Relaxed surfaces of V2Hf2C3 (R-3m)

Miller indices refer to the conventional cell with roughly a = 3.1 Å, c = 29.1 Å. A slab's termination, or an adsorbate's site, needn't be the most stable one. Unless it was free, the lattice is the bulk crystal's, which may come from another functional.

A (10-17) slab (15 C, 10 Hf and 10 V atoms), relaxed in r2SCAN:
35
Lattice="3.1314 0 0 -1.5657 11.6852 0 0 0 24.5668" pbc="T T F"
C 1.565 2.838 7.544
Hf 0 1.234 7.688
Hf 0 4.459 7.702
C 1.565 6.265 7.748
C 0 11.189 7.748
V 1.565 10.011 7.99
V 0 7.518 8.123
C 0 1.054 9.948
Hf 1.565 2.725 9.92
C 0 4.342 9.907
V -0.001 11.422 9.906
Hf 1.566 5.928 10.06
C 0 7.667 10.068
V 1.566 9.034 10.293
V -0.001 1.165 12.06
C 1.566 2.491 12.206
Hf 0 4.189 12.211
C 1.566 5.811 12.283
Hf 0 7.433 12.356
C 1.566 9.132 12.361
V 0.001 10.458 12.507
V 1.565 2.588 14.274
C 0 3.956 14.499
Hf 1.566 5.695 14.507
Hf 1.566 8.898 14.647
C 0 10.569 14.619
V 0.001 0.2 14.661
C 0 7.28 14.66
V 0 4.105 16.444
V 1.566 1.611 16.577
C 0 0.433 16.819
C 1.566 5.358 16.818
Hf 0 7.164 16.865
Hf 0 10.388 16.879
C 1.566 8.784 17.022

A (01-12) slab (12 C, 8 Hf and 8 V atoms), relaxed in r2SCAN:
28
Lattice="3.1314 0 0 0 9.9887 0 0 0 25.2617" pbc="T T F"
Hf 0 8.272 7.513
V 1.566 5.526 8.347
C 1.566 9.474 8.427
C 0 4.196 8.81
C 0 6.714 9.013
Hf 0 0.644 9.69
V 1.566 3.477 9.829
Hf 1.566 7.859 10.159
V 0 5.352 10.685
C 1.566 1.863 10.938
C 0 9.068 11.22
C 1.566 6.207 11.71
V 0 2.709 12.127
Hf 1.566 0.132 12.416
Hf 0 7.403 12.846
V 1.566 4.826 13.135
C 0 1.327 13.552
C 1.566 8.455 14.042
C 0 5.672 14.324
V 1.566 2.183 14.577
Hf 0 9.664 15.103
V 0 4.058 15.433
Hf 1.566 6.891 15.572
C 1.566 0.821 16.249
C 1.566 3.338 16.451
C 0 8.05 16.835
V 0 2.008 16.915
Hf 1.566 9.251 17.749

A (1 0 -1 10) slab (18 C, 12 Hf and 12 V atoms), relaxed in r2SCAN:
42
Lattice="3.1314 0 0 0 13.3498 0 0 0 26.1288" pbc="T T F"
C 1.566 1.515 7.507
V 0 2.748 7.662
Hf 0 13.026 7.787
C 1.566 11.427 7.901
Hf 0 9.859 8.331
C 1.566 8.171 8.675
V 0 7.005 9.061
C 0 3.337 9.497
V 1.566 4.741 9.63
Hf 1.566 1.572 9.842
C 0 13.33 9.966
Hf 1.566 11.73 10.26
C 0 10.082 10.576
V 1.566 8.776 10.754
C 1.566 5.136 11.56
V 0 6.515 11.561
Hf 0 3.44 11.856
C 1.566 1.836 12.044
Hf 0 0.221 12.255
V 0 10.564 12.629
C 1.566 11.9 12.553
V 1.566 8.295 13.499
C 0 6.958 13.576
Hf 1.566 5.288 13.874
C 0 3.673 14.085
Hf 1.566 2.069 14.272
C 0 0.373 14.568
V 1.566 12.344 14.568
V 0 10.082 15.375
C 1.566 8.776 15.553
Hf 0 7.129 15.869
C 1.566 5.528 16.163
Hf 0 3.936 16.286
V 0 0.768 16.499
C 1.566 2.172 16.632
V 1.566 11.854 17.067
C 0 10.687 17.454
Hf 1.566 9 17.798
C 0 7.432 18.227
Hf 1.566 5.833 18.342
V 1.566 2.761 18.467
C 0 3.994 18.622

A (0001) slab (6 C, 4 Hf and 4 V atoms), relaxed in r2SCAN:
14
Lattice="3.1314 0 0 -1.5657 2.7119 0 0 0 32.4176" pbc="T T F"
V 0 0 7.569
C 0 1.808 8.439
Hf 1.566 0.904 9.983
C 0 0 11.296
Hf 0 1.808 12.628
C 1.566 0.904 14.107
V 0 0 15.085
V 0 1.808 17.332
C 1.566 0.904 18.311
Hf 0 0 19.789
C 0 1.808 21.122
Hf 1.566 0.904 22.434
C 0 0 23.979
V 0 1.808 24.849

A (1 0 -1 19) slab (24 C, 16 Hf and 16 V atoms), relaxed in r2SCAN:
56
Lattice="3.1314 0 0 -1.5657 19.7861 0 0 0 28.324" pbc="T T F"
V 0 1.746 7.643
C 1.566 0.548 7.855
Hf 1.566 18.703 8.701
V 1.566 4.231 8.937
C 0 2.995 9.173
C 0 17.232 9.305
Hf 1.566 1.374 10.057
Hf 1.566 15.872 10.194
V 0 6.589 10.281
C 1.566 5.365 10.571
C 1.566 19.689 10.682
C 0 14.378 11.033
Hf 0 3.787 11.434
Hf 0 18.263 11.446
V 1.566 9.007 11.664
V 1.566 13.404 11.764
C 0 7.763 11.927
C 1.566 2.326 12.085
C 1.566 16.786 12.247
Hf 0 0.861 12.763
Hf 1.566 6.167 12.804
V 0 15.606 12.836
V 0 11.385 13.025
C 1.566 10.083 13.34
C 0 4.701 13.471
C 0 19.156 13.573
V 1.566 17.88 14.042
Hf 1.566 3.234 14.137
Hf 0 8.536 14.187
V 1.566 13.676 14.282
C 0 12.4 14.751
C 1.566 7.069 14.853
C 0 1.687 14.984
V 1.566 0.385 15.298
Hf 0 5.603 15.52
V 0 15.95 15.488
Hf 1.566 10.909 15.561
C 1.566 14.77 16.077
C 0 9.444 16.239
C 1.566 4.007 16.397
V 1.566 18.152 16.559
V 0 2.763 16.66
Hf 1.566 7.983 16.89
Hf 0 13.293 16.878
C 0 17.178 17.291
C 1.566 11.867 17.642
C 0 6.405 17.753
V 1.566 5.181 18.043
Hf 1.566 15.684 18.13
Hf 0 10.396 18.267
C 0 14.324 19.019
C 1.566 8.775 19.151
V 0 7.539 19.387
Hf 1.566 12.853 19.623
C 0 11.222 20.469
V 1.566 10.024 20.681

A (1 0 -1 13) slab (18 C, 12 Hf and 12 V atoms), relaxed in r2SCAN:
42
Lattice="3.1314 0 0 -1.5657 15.3166 0 0 0 26.0442" pbc="T T F"
C 1.566 1.114 7.646
V 0 2.335 7.651
Hf 1.566 14.665 8.179
C 0 13.103 8.505
Hf 1.566 11.601 9.133
C 0 3.294 9.391
V 1.566 4.572 9.376
C 0 9.975 9.691
Hf 1.566 1.525 9.957
V 1.566 8.88 10.233
C 1.566 15.273 10.301
Hf 0 13.727 10.795
V 0 6.669 11.118
C 1.566 5.321 11.2
C 1.566 12.124 11.316
Hf 0 3.644 11.746
V 0 10.853 11.684
C 1.566 2.082 12.121
Hf 0 0.509 12.52
V 1.566 8.691 12.766
C 0 7.346 13
C 0 14.213 13.044
V 1.566 12.868 13.279
Hf 1.566 5.733 13.524
C 0 4.16 13.923
Hf 1.566 2.598 14.298
V 0 10.706 14.36
C 1.566 9.434 14.728
C 0 0.921 14.845
V 0 14.889 14.926
Hf 0 7.831 15.25
C 1.566 6.286 15.743
V 1.566 12.679 15.811
Hf 0 4.717 16.087
C 0 11.584 16.353
V 0 1.67 16.668
C 1.566 2.948 16.653
Hf 1.566 9.957 16.911
C 0 8.456 17.539
Hf 1.566 6.894 17.865
V 1.566 3.907 18.394
C 0 5.127 18.398

A (1 0 -1 16) slab (21 C, 14 Hf and 14 V atoms), relaxed in r2SCAN:
49
Lattice="3.1314 0 0 0 17.484 0 0 0 27.3767" pbc="T T F"
V 0 2.009 7.646
C 1.566 0.797 7.762
Hf 0 16.584 8.475
C 1.566 15.069 8.961
V 1.566 4.38 9.125
C 0 3.13 9.275
Hf 0 13.641 9.74
Hf 1.566 1.445 10.023
C 1.566 12.085 10.46
C 0 17.41 10.527
V 0 6.672 10.669
C 1.566 5.408 10.84
V 0 11.054 11.113
Hf 1.566 15.928 11.176
Hf 0 3.746 11.58
C 0 14.39 11.859
C 1.566 2.235 12.115
V 1.566 8.939 12.209
C 0 7.613 12.425
V 1.566 13.166 12.354
Hf 0 0.716 12.676
Hf 1.566 6.005 13.144
C 1.566 16.648 13.366
V 0 11.12 13.644
C 0 4.487 13.688
V 0 15.337 13.733
C 1.566 9.809 14.011
Hf 1.566 2.968 14.233
Hf 0 8.257 14.7
C 0 1.36 14.952
V 1.566 13.291 15.023
V 1.566 0.034 15.168
C 1.566 6.739 15.261
C 0 12.068 15.518
Hf 0 5.227 15.797
Hf 1.566 10.53 16.201
V 0 15.403 16.264
C 1.566 3.566 16.536
V 0 2.302 16.708
C 0 9.047 16.849
C 1.566 14.373 16.917
Hf 1.566 7.528 17.354
Hf 0 12.816 17.637
C 0 5.843 18.102
V 1.566 4.594 18.251
C 1.566 11.389 18.416
Hf 0 9.873 18.901
C 1.566 8.176 19.615
V 0 6.964 19.73
